Li2PbNAs (P4/mmm)

The formula and the starting structure were drawn at random, so another structure may well be more stable.

How was it computed?
Structure relaxed by PBE in the program VASP. Relaxed separately: the machine-learned potential MACE-MPA-0, rSCAN (VASP) and LDA (GPAW).

Computing times, on virtual CPUs of a shared server
Method | k-points | One run
PBE (VASP) | 9×9×8 | not given
LDA (GPAW) | 9×9×8 | 94 s on 2 CPUs
rSCAN (VASP) | 9×9×8 | not given
MACE-MPA-0 | n/a | under 1 s on 1 CPU
One run is the wall time to compute the 5-atom cell from scratch, at fixed geometry with those k-points, plus any analysis of its bands, orbitals and charges, which differs between methods.

The density of states is a broadened average over interpolated bands, and can be 20% or more from the value at the Fermi level itself.

Where are the atoms?
Tetragonal, P4/mmm (No. 123), with a = 4.166 Å, c = 4.733 Å
Li 2f (0, 1/2, 0)
N 1c (1/2, 1/2, 0)
As 1b (0, 0, 1/2)
Pb 1d (1/2, 1/2, 1/2)

What is known of its stability?
At 0 K, PBE finds it unstable, with imaginary vibration at the zone centre (down to 31i cm⁻¹).

What does the calculation predict?
Formation energy (eV/atom): PBE gives −0.038, MACE-MPA-0 gives −0.102, rSCAN gives −0.118, LDA gives −0.150
Volume per atom (Å³): PBE gives 16.43, MACE-MPA-0 gives 16.30, rSCAN gives 16.00, LDA gives 15.30
Bulk modulus (GPa): PBE gives 60, MACE-MPA-0 gives 59
Density of states at E_F (states/eV per atom): PBE gives 0.57, rSCAN gives 0.51, LDA gives 0.50
Shear modulus (GPa): PBE gives 29, MACE-MPA-0 gives 27
Debye temperature from elasticity (K): PBE gives 282, MACE-MPA-0 gives 272
Highest phonon at Γ (cm⁻¹): PBE gives 512, MACE-MPA-0 gives 491

It has no band gap in PBE, and the states at the Fermi level are mainly As p and N p.